Relaxed structures from a DFT study of an ordered monolayer of the thiol C8H18S (R-SH → RS* + ½ H2, R = octyl) on bare Ag(111)

They can include metastable forms, forms that only their symmetry keeps from distorting, and reference structures, such as a clean host or a free molecule. Many lattices were held, and may come from another functional. Learned potentials proposed many of the starting structures, and made any amorphous part.

A free molecule (8 C, 18 H and 1 S atoms), relaxed in rev-vdW-DF2:
27
pbc="F F F"
S 0.507 -0.3 -5.763
C -0.445 -0.054 -4.223
C 0.381 -0.169 -2.946
C -0.467 0 -1.683
C 0.35 -0.106 -0.395
C -0.487 0.06 0.872
C 0.331 -0.048 2.159
C -0.503 0.122 3.429
C 0.328 0.008 4.707
H 1.336 0.756 -5.599
H -0.968 0.914 -4.271
H -1.217 -0.84 -4.257
H 0.891 -1.147 -2.931
H 1.178 0.596 -2.959
H -0.979 0.98 -1.712
H -1.267 -0.765 -1.673
H 0.864 -1.085 -0.369
H 1.151 0.658 -0.407
H -1.288 -0.703 0.884
H -1 1.041 0.846
H 1.134 0.713 2.146
H 0.841 -1.03 2.186
H -1.01 1.103 3.402
H -1.307 -0.636 3.44
H 1.121 0.773 4.733
H 0.816 -0.978 4.775
H -0.29 0.138 5.608

A free molecule (8 C, 18 H and 1 S atoms), relaxed in rev-vdW-DF2:
27
pbc="F F F"
S 0.855 -0.003 -5.624
C -0.29 0.001 -4.193
C 0.524 0.001 -2.903
C -0.365 0.002 -1.659
C 0.43 0.002 -0.352
C -0.455 -0.001 0.894
C 0.335 -0.001 2.202
C -0.551 -0.001 3.449
C 0.25 -0.002 4.751
H -0.088 -0.002 -6.591
H -0.932 -0.891 -4.24
H -0.929 0.896 -4.243
H 1.186 0.887 -2.886
H 1.183 -0.885 -2.886
H -1.03 0.886 -1.683
H -1.029 -0.884 -1.682
H 1.097 -0.879 -0.33
H 1.092 0.888 -0.328
H -1.122 0.881 0.871
H -1.119 -0.886 0.868
H 1.001 0.882 2.228
H 0.999 -0.886 2.228
H -1.214 0.883 3.421
H -1.216 -0.882 3.421
H 0.895 -0.892 4.818
H 0.901 0.885 4.816
H -0.408 0.001 5.633

A slab (20 Ag, 16 C, 34 H and 2 S atoms), relaxed in rev-vdW-DF2 with the first 10 atoms held:
72
Lattice="-7.2064 2.4964 0 0 -4.9927 0 0 0 36" pbc="T T F"
Ag -2.882 -3.328 1
Ag 0 -3.328 1
Ag -4.324 -0.832 1
Ag -1.441 -0.832 1
Ag -5.765 1.664 1
Ag -1.441 -4.161 3.354
Ag -5.765 -1.664 3.354
Ag -2.883 -1.664 3.354
Ag 0 -1.664 3.354
Ag -4.324 0.832 3.354
Ag -4.333 -2.544 5.716
Ag -5.791 -0.054 5.706
Ag -2.888 -0.037 5.701
Ag -0.024 -0.031 5.723
Ag -1.444 -2.504 5.763
Ag -4.328 -0.967 8.027
Ag -5.852 1.615 8.014
Ag -2.823 -3.364 8.057
Ag 0.001 -3.352 8.12
Ag -1.493 -0.869 8.193
S -4.43 0.668 9.893
S -0.398 -4.64 10.238
H -2.228 -3.199 10.998
C -1.201 -3.394 11.347
H -0.629 -2.454 11.25
H -5.417 -0.997 11.343
C -4.64 -0.226 11.496
H -3.679 -0.734 11.694
H -5.985 1.215 12.366
H -4.278 -3.382 12.565
C -4.997 0.771 12.592
C -1.19 -3.898 12.788
H -1.882 0.237 12.888
H -0.184 -4.29 13.031
H -2.549 -2.384 13.556
H -0.838 -1.968 13.699
C -1.553 -2.806 13.799
C -4.998 0.164 13.998
H -5.733 -0.66 14.058
H -4.009 -0.293 14.203
H -6.302 1.656 14.868
H -4.583 -2.944 14.972
C -5.305 1.214 15.068
C -1.547 -3.31 15.242
H -2.282 -4.13 15.352
H -0.559 -3.761 15.465
H -2.835 -1.773 16.059
H -1.111 -1.396 16.151
C -1.843 -2.219 16.271
C -5.267 0.676 16.497
H -5.993 -0.154 16.6
H -4.271 0.233 16.696
H -4.838 -2.418 17.444
H -6.559 2.189 17.351
C -5.563 1.745 17.55
C -1.809 -2.72 17.715
H -2.543 -3.54 17.84
H -0.818 -3.171 17.921
H -3.088 -1.192 18.55
H -1.369 -0.8 18.602
C -2.089 -1.626 18.746
C -5.526 1.214 18.984
H -6.239 0.375 19.077
H -4.527 0.783 19.185
H -6.854 -2.29 19.87
C -5.846 -2.709 20.029
H -5.129 -1.874 19.975
C -2.018 -2.127 20.188
H -2.748 -2.934 20.366
H -1.018 -2.53 20.419
H -2.228 -1.321 20.91
H -5.813 1.875 21.051

A slab (20 Ag, 16 C, 34 H and 2 S atoms), relaxed in rev-vdW-DF2 with the first 10 atoms held:
72
Lattice="-7.2064 2.4964 0 0 -4.9927 0 0 0 36" pbc="T T F"
Ag -2.882 -3.328 1
Ag 0 -3.328 1
Ag -4.324 -0.832 1
Ag -1.441 -0.832 1
Ag -5.765 1.664 1
Ag -1.441 -4.161 3.354
Ag -5.765 -1.664 3.354
Ag -2.883 -1.664 3.354
Ag 0 -1.664 3.354
Ag -4.324 0.832 3.354
Ag -4.351 -2.526 5.71
Ag -1.438 -2.522 5.697
Ag -5.763 -0.049 5.734
Ag -2.893 -0.04 5.695
Ag -0.017 -0.024 5.757
Ag -2.889 -3.391 7.985
Ag -0.06 -3.353 8.109
Ag -4.322 -0.884 8.11
Ag -1.421 -0.84 8.105
Ag -5.747 1.643 8.069
S -2.817 -1.302 10.144
S -6.142 0.232 10.12
H -0.251 -0.311 10.768
H -3.676 0.893 10.76
C -2.966 0.191 11.223
C -6.655 1.605 11.244
H -5.774 -2.726 11.337
H -1.982 0.686 11.273
H -0.84 -1.979 12.476
H -4.439 -0.717 12.498
C -3.455 -0.223 12.605
C -7.088 1.057 12.598
H -2.774 -0.98 13.034
H -6.354 0.31 12.95
H -4.262 -3.275 13.133
H -0.72 -4.549 13.281
H -2.589 -3.514 13.633
C -0.019 -0.329 13.645
C -3.57 0.969 13.558
H -6.25 -2.312 13.758
H -1.469 -1.335 14.895
H -5.031 0.083 14.889
C -0.482 -0.845 15.007
C -4.035 0.564 14.958
H -3.358 -0.211 15.36
H -7.001 0.857 15.355
H -4.772 -2.475 15.533
H -1.254 -3.945 15.719
C -4.1 -3.257 15.936
H -3.101 -2.783 16.003
C -0.577 -4.745 16.072
H -6.793 -1.768 16.194
H -2.062 -0.733 17.293
H -5.561 0.869 17.279
C -4.56 1.339 17.338
C -1.064 -0.272 17.424
H -3.888 0.557 17.738
H -0.403 -1.091 17.767
H -5.275 -1.696 17.9
H -1.797 -3.37 18.163
C -4.607 -2.475 18.31
H -3.605 -2.01 18.361
C -1.145 -4.192 18.511
H -0.147 -3.741 18.659
C -5.059 -2.86 19.717
H -2.675 -0.17 19.729
H -6.045 1.64 19.695
C -1.665 0.257 19.842
H -1.013 -0.544 20.228
H -4.351 1.432 20.185
H -5.142 -1.978 20.373
H -1.717 -3.948 20.611

A slab (20 Ag, 16 C, 34 H and 2 S atoms), relaxed in rev-vdW-DF2 with the first 10 atoms held:
72
Lattice="-7.2064 2.4964 0 0 -4.9927 0 0 0 36" pbc="T T F"
Ag -2.882 -3.328 1
Ag 0 -3.328 1
Ag -4.324 -0.832 1
Ag -1.441 -0.832 1
Ag -5.765 1.664 1
Ag -1.441 -4.161 3.354
Ag -5.765 -1.664 3.354
Ag -2.883 -1.664 3.354
Ag 0 -1.664 3.354
Ag -4.324 0.832 3.354
Ag -4.34 -2.55 5.697
Ag -5.805 -0.061 5.702
Ag -2.896 -0.044 5.706
Ag -0.044 -0.013 5.727
Ag -1.443 -2.497 5.775
Ag -2.827 -3.355 8.031
Ag -4.354 -0.985 8.005
Ag -5.879 1.617 7.968
Ag -0.026 -3.334 8.205
Ag -1.505 -0.864 8.227
S -4.453 0.695 9.81
S -0.358 -4.771 10.271
H -2.333 -3.56 11.03
H -5.602 -0.697 11.386
C -1.497 -4.065 11.533
C -4.745 -0.014 11.483
H -3.855 -0.62 11.719
H -0.436 -2.24 11.968
H -1.904 0.058 12.078
H -4.235 -3.086 12.308
H -5.956 1.556 12.326
C -0.795 -3.132 12.511
C -4.964 1.101 12.499
H -7.113 -1.143 12.93
H -2.596 -2.181 13.251
C -1.721 -2.72 13.659
C -4.828 0.641 13.951
H -2.118 -3.633 14.142
H -3.823 0.201 14.1
H -5.539 -0.175 14.162
H -0.741 -0.894 14.278
H -4.313 -2.401 14.717
C -1.052 -1.858 14.725
H -6.033 -2.76 14.791
C -5.033 -3.206 14.943
H -0.127 -2.358 15.066
H -2.867 -1.094 15.629
C -1.937 -1.604 15.944
H -2.249 -2.58 16.364
C -4.879 1.366 16.403
H -3.868 0.941 16.545
H -5.58 0.539 16.627
H -1.018 0.225 16.656
C -1.262 -0.786 17.044
H -6.075 -2.02 17.231
H -4.349 -1.695 17.202
H -0.299 -1.26 17.306
C -5.087 -2.486 17.4
H -3.091 -0.233 18.039
C -2.111 -0.659 18.307
H -2.32 -1.671 18.7
C -4.982 -2.931 18.861
H -1.206 -3.801 19.019
H -4.005 -3.421 19.025
H -5.741 1.28 19.054
C -1.478 0.192 19.402
H -6.075 -1.227 19.684
H -4.313 -1.074 19.798
H -0.562 -0.277 19.791
C -5.146 -1.789 19.866
H -2.164 0.337 20.253
H -5.18 -2.165 20.901

A slab (12 Ag, 8 C, 17 H and 1 S atoms), relaxed in rev-vdW-DF2 with the first 6 atoms held:
38
Lattice="-4.3238 2.4964 0 0 -4.9927 0 0 0 36" pbc="T T F"
Ag 0 -3.328 1
Ag -1.441 -0.832 1
Ag -2.882 1.664 1
Ag -2.883 -1.664 3.354
Ag 0 -1.664 3.354
Ag -1.441 0.832 3.354
Ag -1.432 -2.474 5.748
Ag -0.015 0.008 5.712
Ag -2.897 -0.025 5.754
Ag -2.901 1.669 7.997
Ag -1.441 -0.862 8.157
Ag -4.309 -0.809 8.152
S -0.856 0.488 10.208
H -2.791 -2.459 10.474
C -3.686 -2.636 11.096
H -3.797 1.267 11.227
H -3.515 -0.828 12.259
C -3.523 -1.921 12.433
H -1.371 -2.091 12.477
H -0.072 -4.63 13.079
C -2.227 -2.327 13.138
H -2.208 -3.427 13.273
H -2.08 -0.543 14.358
C -2.04 -1.642 14.492
H -4.205 0.747 14.513
C -0.727 -2.022 15.174
H -2.889 -1.897 15.156
H -0.681 -3.124 15.281
H -0.565 -0.275 16.45
C -0.525 -1.378 16.546
H -2.693 0.996 16.539
H -1.366 -1.654 17.212
C -3.531 0.714 17.204
H -3.494 -0.388 17.282
H -3.336 -2.56 18.535
C -3.324 1.331 18.585
H -2.361 1.026 19.024
H -4.123 1.024 19.28

A slab (12 Ag, 8 C, 17 H and 1 S atoms), relaxed in rev-vdW-DF2 with the first 6 atoms held:
38
Lattice="-4.3238 2.4964 0 0 -4.9927 0 0 0 36" pbc="T T F"
Ag 0 -3.328 1
Ag -1.441 -0.832 1
Ag -2.882 1.664 1
Ag -2.883 -1.664 3.354
Ag 0 -1.664 3.354
Ag -1.441 0.832 3.354
Ag -1.459 -2.486 5.717
Ag -2.877 0.032 5.749
Ag -0.02 -0.016 5.744
Ag -0.01 -3.321 8
Ag -1.45 -0.787 8.141
Ag -2.934 1.658 8.161
S -1.849 -2.243 10.161
H -3.724 -0.759 10.72
C -2.979 -1.328 11.299
H -0.028 -0.44 11.739
H -2.341 -0.594 11.822
C -3.659 -2.269 12.286
H -2.904 -2.927 12.756
H -0.85 -3.351 12.904
C -0.078 -3.987 13.376
H -3.698 -0.793 13.87
H -1.437 -0.584 13.955
C -0.714 0.104 14.434
H -4.26 1.95 14.877
H -2.198 -3.465 15.112
C -1.411 -4.11 15.55
H -0.687 -3.416 16.02
H -2.74 -0.718 16.147
C -2.025 -0.017 16.621
H -1.235 -0.656 17.063
H -3.538 1.366 17.297
C -2.732 0.752 17.737
H -2.026 -3.523 18.195
H -4.002 -0.902 18.38
C -3.306 -0.166 18.816
H -2.503 -0.733 19.318
H -3.852 0.399 19.587

A slab (12 Ag, 8 C, 17 H and 1 S atoms), relaxed in rev-vdW-DF2 with the first 6 atoms held:
38
Lattice="-4.3238 2.4964 0 0 -4.9927 0 0 0 36" pbc="T T F"
Ag 0 -3.328 1
Ag -1.441 -0.832 1
Ag -2.882 1.664 1
Ag -2.883 -1.664 3.354
Ag 0 -1.664 3.354
Ag -1.441 0.832 3.354
Ag -1.461 -2.512 5.743
Ag -2.889 0.005 5.714
Ag -4.316 -2.481 5.758
Ag -1.473 -0.822 8.026
Ag -0.003 -3.37 8.116
Ag -2.833 -3.317 8.159
S -4.051 0.646 10.12
H -2.698 -1.253 10.868
H -1.259 -4.248 11.23
C -3.096 -0.348 11.358
C -1.979 0.45 12.014
H -3.85 -0.665 12.096
H -2.388 -3.606 12.443
H -0.969 -1.342 12.673
C -1.264 -0.365 13.102
H -0.317 0.14 13.373
H -3.05 -1.058 14.135
C -2.076 -0.593 14.377
H -2.316 0.384 14.844
H -1.117 -2.456 14.909
C -1.343 -1.48 15.383
H -0.359 -1.029 15.621
H -3.109 -2.149 16.44
C -2.118 -1.715 16.678
H -1.195 -3.605 17.175
H -2.325 -0.743 17.166
C -1.387 -2.629 17.66
H -0.39 -2.203 17.878
H -3.139 1.697 18.777
C -2.152 -2.839 18.965
H -2.326 -1.88 19.48
H -1.605 -3.499 19.657

A slab (28 Ag, 16 C, 34 H and 2 S atoms), relaxed in rev-vdW-DF2 with the first 14 atoms held:
80
Lattice="-10.089 -2.4964 0 0 -4.9927 0 0 0 36" pbc="T T F"
Ag -7.206 -5.825 1
Ag -4.324 -5.825 1
Ag -8.648 -3.328 1
Ag -5.765 -3.328 1
Ag -2.882 -3.328 1
Ag 0 -3.328 1
Ag -1.441 -0.832 1
Ag -8.648 -6.657 3.354
Ag -7.206 -4.161 3.354
Ag -4.324 -4.161 3.354
Ag -1.441 -4.161 3.354
Ag -5.765 -1.664 3.354
Ag -2.883 -1.664 3.354
Ag 0 -1.664 3.354
Ag -5.805 -4.994 5.732
Ag -2.898 -5.017 5.701
Ag -0.027 -4.997 5.713
Ag -7.227 -2.52 5.722
Ag -4.371 -2.521 5.716
Ag -1.454 -2.499 5.726
Ag -8.683 -5.045 5.772
Ag -4.305 -5.8 8.028
Ag -8.682 -3.387 8.036
Ag -2.938 -3.325 8.038
Ag -7.27 -5.87 8.126
Ag -5.82 -3.414 8.145
Ag -1.491 -0.87 8.087
Ag -0.065 -3.33 8.181
S -5.856 -1.772 10.071
S -0.532 -4.856 10.181
H -2.866 -5.26 10.776
H -2.784 -2.765 10.82
H -8.208 -5.108 11.007
H -7.952 -2.59 11.006
C -2.025 -4.745 11.271
C -7.142 -1.95 11.388
C -2.432 -3.342 11.699
C -7.683 -5.597 11.851
H -6.84 -4.934 12.128
H -1.554 -2.803 12.1
H -1.747 -5.342 12.157
H -6.641 -2.479 12.216
H -4.426 -3.92 12.31
H -4.393 -1.446 12.591
H -9.485 -6.403 12.726
H -9.69 -3.89 12.727
C -3.539 -3.429 12.759
C -8.643 -5.756 13.034
C -3.955 -2.093 13.373
C -9.183 -4.426 13.555
H -3.198 -4.102 13.571
H -3.056 -1.564 13.744
H -8.13 -6.29 13.858
H -8.337 -3.778 13.859
H -5.817 -2.851 14.188
H -5.916 -5.332 14.344
H -0.909 -2.726 14.422
H -1.07 -5.194 14.481
C -4.943 -2.262 14.53
C -0.054 -2.096 14.733
C -5.425 -5.937 15.13
H -4.473 -2.874 15.324
C -0.576 -0.774 15.291
H -4.552 -5.345 15.464
H -9.636 -5.153 15.542
H -9.812 -2.645 15.618
H -7.257 -6.716 15.978
H -7.367 -4.18 16.137
H -2.4 -1.575 16.126
H -2.572 -4.031 16.199
C -6.385 -6.12 16.306
C -1.553 -0.946 16.453
C -6.861 -4.796 16.898
C -2.075 -4.612 16.994
H -5.887 -1.727 17.09
H -6.012 -4.21 17.284
H -1.055 -1.508 17.264
H -1.253 -3.992 17.384
H -7.568 -4.951 17.728
H -2.803 -4.759 17.807

A slab (28 Ag, 16 C, 34 H and 2 S atoms), relaxed in rev-vdW-DF2 with the first 14 atoms held:
80
Lattice="-5.7651 -4.9927 0 1.4413 -7.4891 0 0 0 36" pbc="T T F"
Ag -4.324 -10.818 1
Ag -2.882 -8.321 1
Ag 0 -8.321 1
Ag -4.324 -5.825 1
Ag -1.441 -5.825 1
Ag -2.882 -3.328 1
Ag 0 -3.328 1
Ag -4.324 -9.153 3.354
Ag -1.441 -9.153 3.354
Ag -2.883 -6.657 3.354
Ag 0 -6.657 3.354
Ag -4.324 -4.161 3.354
Ag -1.441 -4.161 3.354
Ag 0 -1.664 3.354
Ag -2.898 -9.969 5.735
Ag -4.35 -7.494 5.706
Ag -1.483 -7.455 5.742
Ag 1.427 -7.46 5.699
Ag -2.904 -4.977 5.72
Ag -0.019 -4.986 5.738
Ag -1.477 -2.49 5.7
Ag -0.027 -8.297 8.041
Ag -4.386 -5.854 8.018
Ag -4.348 -10.908 8.096
Ag -2.847 -8.264 8.105
Ag -1.439 -5.805 8.141
Ag -2.913 -3.263 8.098
Ag -0.079 -3.267 8.051
S -4.226 -9.234 9.961
S -2.732 -4.778 10.089
H -0.589 -2.437 10.717
H -2.243 -2.08 11.24
H -0.74 -4.76 11.446
C -1.666 -4.164 11.463
C -1.345 -2.674 11.488
H -2.111 -7.739 11.584
H -2.773 -10.145 11.665
C -3.543 -9.356 11.676
H -3.759 -7.226 11.906
C -3.019 -8.007 12.158
H -4.377 -9.708 12.308
H -5.308 -5.59 12.435
H -2.231 -4.432 12.371
H 0.206 -7.658 12.711
C -0.831 -2.295 12.879
H 0.028 -2.943 13.141
C -0.423 -0.834 13.066
H -1.365 -6.29 13.576
H -1.618 -2.54 13.621
C -2.735 -7.959 13.665
H -3.06 -5.835 13.765
H -1.963 -8.703 13.936
C -2.297 -6.561 14.108
H -3.648 -8.251 14.218
H -3.083 -11.361 14.326
H 0.985 -5.902 14.499
C -0.125 -0.552 14.539
C -4.018 -11.608 14.869
H -5.11 -6.249 14.89
H 0.414 -8.288 15.133
H -0.724 -4.695 15.398
H -2.419 -4.23 15.537
C -2.085 -6.365 15.61
C -1.662 -4.93 15.94
H -1.321 -7.074 15.982
H -2.448 -9.704 16.248
H -3.018 -6.611 16.154
C -3.813 -11.401 16.372
H -4.154 -9.248 16.424
C -3.394 -9.98 16.742
H -4.498 -4.632 16.734
H 1.015 -6.669 16.898
H -0.12 -2.943 17.176
C -1.463 -4.648 17.429
H -1.829 -2.496 17.358
C -1.054 -3.199 17.704
H -3.252 -9.865 17.828
H -0.696 -5.334 17.833
H -2.397 -4.88 17.974
H -0.892 -3.017 18.777

A slab (28 Ag, 16 C, 34 H and 2 S atoms), relaxed in rev-vdW-DF2 with the first 14 atoms held:
80
Lattice="-10.089 -2.4964 0 0 -4.9927 0 0 0 36" pbc="T T F"
Ag -7.206 -5.825 1
Ag -4.324 -5.825 1
Ag -8.648 -3.328 1
Ag -5.765 -3.328 1
Ag -2.882 -3.328 1
Ag 0 -3.328 1
Ag -1.441 -0.832 1
Ag -8.648 -6.657 3.354
Ag -7.206 -4.161 3.354
Ag -4.324 -4.161 3.354
Ag -1.441 -4.161 3.354
Ag -5.765 -1.664 3.354
Ag -2.883 -1.664 3.354
Ag 0 -1.664 3.354
Ag -8.631 -5.026 5.715
Ag -2.913 -5.008 5.71
Ag -7.217 -2.509 5.714
Ag -4.37 -2.498 5.731
Ag -1.466 -2.49 5.695
Ag -0.046 -0.02 5.713
Ag -5.778 -5.008 5.811
Ag -8.707 -3.363 7.987
Ag -2.899 -3.321 7.979
Ag -0.032 -3.334 8.039
Ag -7.287 -5.852 8.171
Ag -4.327 -5.831 8.171
Ag -5.798 -3.38 8.155
Ag -1.426 -0.813 8.156
S -6.533 -2.128 10.222
H -8.586 -3.499 10.283
S -2.84 -0.757 10.255
H -1.704 -2.874 10.536
H -3.48 -3.079 10.631
C -7.976 -2.952 11.031
C -2.631 -2.454 10.958
H -8.619 -2.15 11.434
H -6.874 -4.686 11.696
H -9.33 -5.139 11.987
C -7.546 -3.919 12.125
C -2.55 -2.463 12.482
H -4.568 -3.149 12.722
C -8.765 -4.587 12.767
H -2.056 -3.415 12.757
H -1.879 -1.654 12.831
H -6.966 -3.375 12.892
H -9.457 -3.808 13.141
H -4.38 -1.423 13.065
C -3.898 -2.41 13.201
H -7.718 -6.317 13.553
H -0.107 -4.251 13.756
C -8.413 -5.535 13.913
C -9.651 -6.18 14.537
H -7.86 -4.974 14.691
C -3.762 -2.757 14.687
H -5.65 -3.789 14.765
H -3.115 -3.653 14.775
H -0.258 -2.888 14.865
H -3.231 -1.945 15.224
C -5.089 -3.062 15.384
H -8.678 -2.927 15.39
H -5.716 -2.15 15.438
H -1.083 -0.771 15.527
C -9.356 -7.107 15.714
C -0.538 -0.22 16.317
H -8.805 -6.548 16.498
H -1.211 -4.393 16.633
H -6.75 -4.778 16.742
H -4.234 -4.535 16.708
C -4.908 -3.657 16.782
H -9.689 -4.474 17.211
C -6.22 -4.095 17.434
H -4.391 -2.929 17.438
C -0.267 -1.148 17.501
H -6.879 -3.216 17.561
H -1.198 -1.587 17.894
H -9.868 -3.098 18.326
H -5.4 -5.701 18.657
C -6.019 -4.796 18.777
H -6.978 -5.102 19.223
H -5.508 -4.137 19.498
